Relaxed surfaces of AlMnCo4Fe6 (Pmm2)

Miller indices refer to the conventional cell with roughly a = 4.0 Å, b = 4.0 Å, c = 17.7 Å. A slab's termination, or an adsorbate's site, needn't be the most stable one. Unless it was free, the lattice is the bulk crystal's, which may come from another functional.

A (001) slab with H added as an adsorbate (8 Al, 32 Co, 48 Fe, 1 H and 8 Mn atoms, net moment 0.2 μB), relaxed in r2SCAN with the first 84 atoms held:
97
Lattice="4.0148 4.0204 0 -4.0148 4.0204 0 0 0 47.7764" pbc="T T F"
Mn -2.007 2.01 5.904
Mn 2.007 2.01 5.904
Al 0 0 6.016
Al 0 4.02 6.016
Co 0 2.01 7.398
Co -2.007 4.02 7.399
Co 2.007 4.02 7.399
Co 0 6.031 7.398
Fe 0 0 8.781
Fe -2.007 2.01 8.774
Fe 2.007 2.01 8.774
Fe 0 4.02 8.781
Fe 0 2.01 10.278
Fe -2.007 4.02 10.282
Fe 2.007 4.02 10.282
Fe 0 6.031 10.278
Co 0 0 11.683
Co -2.007 2.01 11.687
Co 2.007 2.01 11.687
Co 0 4.02 11.683
Fe 0 2.01 13.099
Fe -2.007 4.02 13.097
Fe 2.007 4.02 13.097
Fe 0 6.031 13.099
Co 0 0 14.513
Co -2.007 2.01 14.515
Co 2.007 2.01 14.515
Co 0 4.02 14.513
Fe 0 2.01 15.924
Fe -2.007 4.02 15.913
Fe 2.007 4.02 15.913
Fe 0 6.031 15.924
Fe 0 0 17.409
Fe -2.007 2.01 17.407
Fe 2.007 2.01 17.407
Fe 0 4.02 17.409
Co 0 2.01 18.816
Co -2.007 4.02 18.81
Co 2.007 4.02 18.81
Co 0 6.031 18.816
Fe 0 0 20.204
Fe -2.007 2.01 20.203
Fe 2.007 2.01 20.203
Fe 0 4.02 20.204
Al 0 2.01 21.704
Al 0 6.031 21.704
Mn -2.007 4.02 21.824
Mn 2.007 4.02 21.824
Mn -2.007 2.01 23.453
Mn 2.007 2.01 23.453
Al 0 0 23.556
Al 0 4.02 23.556
Co 0 2.01 24.971
Co -2.007 4.02 24.972
Co 2.007 4.02 24.972
Co 0 6.031 24.971
Fe 0 0 26.336
Fe -2.007 2.01 26.343
Fe 2.007 2.01 26.343
Fe 0 4.02 26.336
Fe 0 2.01 27.841
Fe -2.007 4.02 27.844
Fe 2.007 4.02 27.844
Fe 0 6.031 27.841
Co 0 0 29.246
Co -2.007 2.01 29.25
Co 2.007 2.01 29.25
Co 0 4.02 29.246
Fe 0 2.01 30.661
Fe -2.007 4.02 30.659
Fe 2.007 4.02 30.659
Fe 0 6.031 30.661
Co 0 0 32.076
Co -2.007 2.01 32.077
Co 2.007 2.01 32.077
Co 0 4.02 32.076
Fe 0 2.01 33.487
Fe -2.007 4.02 33.476
Fe 2.007 4.02 33.476
Fe 0 6.031 33.487
Fe 0 0 34.971
Fe -2.007 2.01 34.97
Fe 2.007 2.01 34.97
Fe 0 4.02 34.971
Co 0 2.003 36.379
Co -2.017 4.02 36.377
Co 2.017 4.02 36.377
Co 0 6.038 36.38
Fe 0 4.02 37.728
Fe 0 0.001 37.822
Fe -2.007 2.01 37.755
Fe 2.007 2.01 37.755
Al 0 2.091 39.226
Al 0 5.951 39.224
Mn -1.993 4.021 39.359
Mn 1.993 4.021 39.359
H 0 0.002 39.59

A (001) slab with H added as an adsorbate (8 Al, 32 Co, 48 Fe, 1 H and 8 Mn atoms, net moment 0.7 μB), relaxed in r2SCAN with the first 84 atoms held:
97
Lattice="4.0148 4.0204 0 -4.0148 4.0204 0 0 0 47.7764" pbc="T T F"
Mn -2.007 4.02 5.919
Mn 2.007 4.02 5.919
Al 0 2.01 6.034
Al 0 6.031 6.034
Fe 0 0 7.516
Fe -2.007 2.01 7.517
Fe 2.007 2.01 7.517
Fe 0 4.02 7.516
Co 0 2.01 8.906
Co -2.007 4.02 8.898
Co 2.007 4.02 8.898
Co 0 6.031 8.906
Fe 0 0 10.305
Fe -2.007 2.01 10.306
Fe 2.007 2.01 10.306
Fe 0 4.02 10.305
Fe 0 2.01 11.79
Fe -2.007 4.02 11.801
Fe 2.007 4.02 11.801
Fe 0 6.031 11.79
Co 0 0 13.2
Co -2.007 2.01 13.199
Co 2.007 2.01 13.199
Co 0 4.02 13.2
Fe 0 2.01 14.615
Fe -2.007 4.02 14.617
Fe 2.007 4.02 14.617
Fe 0 6.031 14.615
Co 0 0 16.031
Co -2.007 2.01 16.027
Co 2.007 2.01 16.027
Co 0 4.02 16.031
Fe 0 2.01 17.436
Fe -2.007 4.02 17.432
Fe 2.007 4.02 17.432
Fe 0 6.031 17.436
Fe 0 0 18.94
Fe -2.007 2.01 18.934
Fe 2.007 2.01 18.934
Fe 0 4.02 18.94
Co 0 2.01 20.305
Co -2.007 4.02 20.304
Co 2.007 4.02 20.304
Co 0 6.031 20.305
Al 0 0 21.721
Al 0 4.02 21.721
Mn -2.007 2.01 21.824
Mn 2.007 2.01 21.824
Mn -2.007 4.02 23.453
Mn 2.007 4.02 23.453
Al 0 2.01 23.572
Al 0 6.031 23.572
Fe 0 0 25.073
Fe -2.007 2.01 25.073
Fe 2.007 2.01 25.073
Fe 0 4.02 25.073
Co 0 2.01 26.461
Co -2.007 4.02 26.467
Co 2.007 4.02 26.467
Co 0 6.031 26.461
Fe 0 0 27.868
Fe -2.007 2.01 27.869
Fe 2.007 2.01 27.869
Fe 0 4.02 27.868
Fe 0 2.01 29.352
Fe -2.007 4.02 29.363
Fe 2.007 4.02 29.363
Fe 0 6.031 29.352
Co 0 0 30.763
Co -2.007 2.01 30.762
Co 2.007 2.01 30.762
Co 0 4.02 30.763
Fe 0 2.01 32.178
Fe -2.007 4.02 32.18
Fe 2.007 4.02 32.18
Fe 0 6.031 32.178
Co 0 0 33.593
Co -2.007 2.01 33.589
Co 2.007 2.01 33.589
Co 0 4.02 33.593
Fe 0 2.01 34.998
Fe -2.007 4.02 34.995
Fe 2.007 4.02 34.995
Fe 0 6.031 34.998
Fe 2.013 2.016 36.509
Fe 0.015 4.036 36.495
Fe 4.011 4.016 36.501
Fe 1.993 6.016 36.501
Co -0.003 2.012 37.822
Co -2.005 4.016 37.821
Co 2.03 4 37.908
Co -0.02 6.053 37.909
Al 0.001 4.021 39.222
Mn -1.992 2.026 39.328
Al -3.971 4.063 39.345
Mn -2.101 5.936 39.466
H 0.899 0.903 40.635

A (001) slab (8 Al, 32 Co, 48 Fe and 8 Mn atoms, net moment 0.1 μB), relaxed in r2SCAN with the first 84 atoms held:
96
Lattice="4.0148 4.0204 0 -4.0148 4.0204 0 0 0 47.7764" pbc="T T F"
Mn -2.007 4.02 5.919
Mn 2.007 4.02 5.919
Al 0 2.01 6.034
Al 0 6.031 6.034
Fe 0 0 7.516
Fe -2.007 2.01 7.517
Fe 2.007 2.01 7.517
Fe 0 4.02 7.516
Co 0 2.01 8.906
Co -2.007 4.02 8.898
Co 2.007 4.02 8.898
Co 0 6.031 8.906
Fe 0 0 10.305
Fe -2.007 2.01 10.306
Fe 2.007 2.01 10.306
Fe 0 4.02 10.305
Fe 0 2.01 11.79
Fe -2.007 4.02 11.801
Fe 2.007 4.02 11.801
Fe 0 6.031 11.79
Co 0 0 13.2
Co -2.007 2.01 13.199
Co 2.007 2.01 13.199
Co 0 4.02 13.2
Fe 0 2.01 14.615
Fe -2.007 4.02 14.617
Fe 2.007 4.02 14.617
Fe 0 6.031 14.615
Co 0 0 16.031
Co -2.007 2.01 16.027
Co 2.007 2.01 16.027
Co 0 4.02 16.031
Fe 0 2.01 17.436
Fe -2.007 4.02 17.432
Fe 2.007 4.02 17.432
Fe 0 6.031 17.436
Fe 0 0 18.94
Fe -2.007 2.01 18.934
Fe 2.007 2.01 18.934
Fe 0 4.02 18.94
Co 0 2.01 20.305
Co -2.007 4.02 20.304
Co 2.007 4.02 20.304
Co 0 6.031 20.305
Al 0 0 21.721
Al 0 4.02 21.721
Mn -2.007 2.01 21.824
Mn 2.007 2.01 21.824
Mn -2.007 4.02 23.453
Mn 2.007 4.02 23.453
Al 0 2.01 23.572
Al 0 6.031 23.572
Fe 0 0 25.073
Fe -2.007 2.01 25.073
Fe 2.007 2.01 25.073
Fe 0 4.02 25.073
Co 0 2.01 26.461
Co -2.007 4.02 26.467
Co 2.007 4.02 26.467
Co 0 6.031 26.461
Fe 0 0 27.868
Fe -2.007 2.01 27.869
Fe 2.007 2.01 27.869
Fe 0 4.02 27.868
Fe 0 2.01 29.352
Fe -2.007 4.02 29.363
Fe 2.007 4.02 29.363
Fe 0 6.031 29.352
Co 0 0 30.763
Co -2.007 2.01 30.762
Co 2.007 2.01 30.762
Co 0 4.02 30.763
Fe 0 2.01 32.178
Fe -2.007 4.02 32.18
Fe 2.007 4.02 32.18
Fe 0 6.031 32.178
Co 0 0 33.593
Co -2.007 2.01 33.589
Co 2.007 2.01 33.589
Co 0 4.02 33.593
Fe 0 2.01 34.998
Fe -2.007 4.02 34.995
Fe 2.007 4.02 34.995
Fe 0 6.031 34.998
Fe 2.006 2.009 36.504
Fe -0.001 4.02 36.496
Fe 4.013 4.019 36.496
Fe 2.006 6.029 36.503
Co -0.004 2.009 37.878
Co -2.009 4.018 37.876
Co 2.004 4.018 37.878
Co -0.003 6.028 37.88
Al -0.006 4.016 39.262
Al 4.013 4.019 39.261
Mn 1.999 2.004 39.377
Mn 2.003 6.027 39.375

A (001) slab with N added as an adsorbate (8 Al, 32 Co, 48 Fe, 8 Mn and 1 N atoms, net moment 0.6 μB), relaxed in r2SCAN with the first 84 atoms held:
97
Lattice="4.0148 4.0204 0 -4.0148 4.0204 0 0 0 47.7764" pbc="T T F"
Mn -2.007 4.02 5.919
Mn 2.007 4.02 5.919
Al 0 2.01 6.034
Al 0 6.031 6.034
Fe 0 0 7.516
Fe -2.007 2.01 7.517
Fe 2.007 2.01 7.517
Fe 0 4.02 7.516
Co 0 2.01 8.906
Co -2.007 4.02 8.898
Co 2.007 4.02 8.898
Co 0 6.031 8.906
Fe 0 0 10.305
Fe -2.007 2.01 10.306
Fe 2.007 2.01 10.306
Fe 0 4.02 10.305
Fe 0 2.01 11.79
Fe -2.007 4.02 11.801
Fe 2.007 4.02 11.801
Fe 0 6.031 11.79
Co 0 0 13.2
Co -2.007 2.01 13.199
Co 2.007 2.01 13.199
Co 0 4.02 13.2
Fe 0 2.01 14.615
Fe -2.007 4.02 14.617
Fe 2.007 4.02 14.617
Fe 0 6.031 14.615
Co 0 0 16.031
Co -2.007 2.01 16.027
Co 2.007 2.01 16.027
Co 0 4.02 16.031
Fe 0 2.01 17.436
Fe -2.007 4.02 17.432
Fe 2.007 4.02 17.432
Fe 0 6.031 17.436
Fe 0 0 18.94
Fe -2.007 2.01 18.934
Fe 2.007 2.01 18.934
Fe 0 4.02 18.94
Co 0 2.01 20.305
Co -2.007 4.02 20.304
Co 2.007 4.02 20.304
Co 0 6.031 20.305
Al 0 0 21.721
Al 0 4.02 21.721
Mn -2.007 2.01 21.824
Mn 2.007 2.01 21.824
Mn -2.007 4.02 23.453
Mn 2.007 4.02 23.453
Al 0 2.01 23.572
Al 0 6.031 23.572
Fe 0 0 25.073
Fe -2.007 2.01 25.073
Fe 2.007 2.01 25.073
Fe 0 4.02 25.073
Co 0 2.01 26.461
Co -2.007 4.02 26.467
Co 2.007 4.02 26.467
Co 0 6.031 26.461
Fe 0 0 27.868
Fe -2.007 2.01 27.869
Fe 2.007 2.01 27.869
Fe 0 4.02 27.868
Fe 0 2.01 29.352
Fe -2.007 4.02 29.363
Fe 2.007 4.02 29.363
Fe 0 6.031 29.352
Co 0 0 30.763
Co -2.007 2.01 30.762
Co 2.007 2.01 30.762
Co 0 4.02 30.763
Fe 0 2.01 32.178
Fe -2.007 4.02 32.18
Fe 2.007 4.02 32.18
Fe 0 6.031 32.178
Co 0 0 33.593
Co -2.007 2.01 33.589
Co 2.007 2.01 33.589
Co 0 4.02 33.593
Fe 0 2.01 34.998
Fe -2.007 4.02 34.995
Fe 2.007 4.02 34.995
Fe 0 6.031 34.998
Fe 0 0.026 36.506
Fe -1.986 2.01 36.503
Fe 1.986 2.01 36.503
Fe 0 3.994 36.506
Co 0 6.03 37.751
Co 0 2.01 37.947
Co -2.007 4.02 37.868
Co 2.007 4.02 37.868
Al 0 4.122 39.321
Al 0 7.936 39.321
Mn -1.988 6.03 39.414
Mn 1.988 6.03 39.414
N 0 6.028 39.85

A (001) slab with N added as an adsorbate (8 Al, 32 Co, 48 Fe, 8 Mn and 1 N atoms, net moment 0.2 μB), relaxed in r2SCAN with the first 84 atoms held:
97
Lattice="4.0148 4.0204 0 -4.0148 4.0204 0 0 0 47.7764" pbc="T T F"
Mn -2.007 2.01 5.904
Mn 2.007 2.01 5.904
Al 0 0 6.016
Al 0 4.02 6.016
Co 0 2.01 7.398
Co -2.007 4.02 7.399
Co 2.007 4.02 7.399
Co 0 6.031 7.398
Fe 0 0 8.781
Fe -2.007 2.01 8.774
Fe 2.007 2.01 8.774
Fe 0 4.02 8.781
Fe 0 2.01 10.278
Fe -2.007 4.02 10.282
Fe 2.007 4.02 10.282
Fe 0 6.031 10.278
Co 0 0 11.683
Co -2.007 2.01 11.687
Co 2.007 2.01 11.687
Co 0 4.02 11.683
Fe 0 2.01 13.099
Fe -2.007 4.02 13.097
Fe 2.007 4.02 13.097
Fe 0 6.031 13.099
Co 0 0 14.513
Co -2.007 2.01 14.515
Co 2.007 2.01 14.515
Co 0 4.02 14.513
Fe 0 2.01 15.924
Fe -2.007 4.02 15.913
Fe 2.007 4.02 15.913
Fe 0 6.031 15.924
Fe 0 0 17.409
Fe -2.007 2.01 17.407
Fe 2.007 2.01 17.407
Fe 0 4.02 17.409
Co 0 2.01 18.816
Co -2.007 4.02 18.81
Co 2.007 4.02 18.81
Co 0 6.031 18.816
Fe 0 0 20.204
Fe -2.007 2.01 20.203
Fe 2.007 2.01 20.203
Fe 0 4.02 20.204
Al 0 2.01 21.704
Al 0 6.031 21.704
Mn -2.007 4.02 21.824
Mn 2.007 4.02 21.824
Mn -2.007 2.01 23.453
Mn 2.007 2.01 23.453
Al 0 0 23.556
Al 0 4.02 23.556
Co 0 2.01 24.971
Co -2.007 4.02 24.972
Co 2.007 4.02 24.972
Co 0 6.031 24.971
Fe 0 0 26.336
Fe -2.007 2.01 26.343
Fe 2.007 2.01 26.343
Fe 0 4.02 26.336
Fe 0 2.01 27.841
Fe -2.007 4.02 27.844
Fe 2.007 4.02 27.844
Fe 0 6.031 27.841
Co 0 0 29.246
Co -2.007 2.01 29.25
Co 2.007 2.01 29.25
Co 0 4.02 29.246
Fe 0 2.01 30.661
Fe -2.007 4.02 30.659
Fe 2.007 4.02 30.659
Fe 0 6.031 30.661
Co 0 0 32.076
Co -2.007 2.01 32.077
Co 2.007 2.01 32.077
Co 0 4.02 32.076
Fe 0 2.01 33.487
Fe -2.007 4.02 33.476
Fe 2.007 4.02 33.476
Fe 0 6.031 33.487
Fe 0 0 34.971
Fe -2.007 2.01 34.97
Fe 2.007 2.01 34.97
Fe 0 4.02 34.971
Co -0.014 2.01 36.375
Co -2.007 4.004 36.379
Co 2.007 4.037 36.379
Co 0.014 6.031 36.375
Fe 2.007 2.01 37.667
Fe 0 0 37.767
Fe -2.007 2.01 37.837
Fe 0 4.02 37.767
Al 0.105 2.01 39.327
Al -0.105 6.031 39.327
Mn 2.007 3.984 39.41
Mn -2.007 4.057 39.41
N 2.007 2.01 39.836
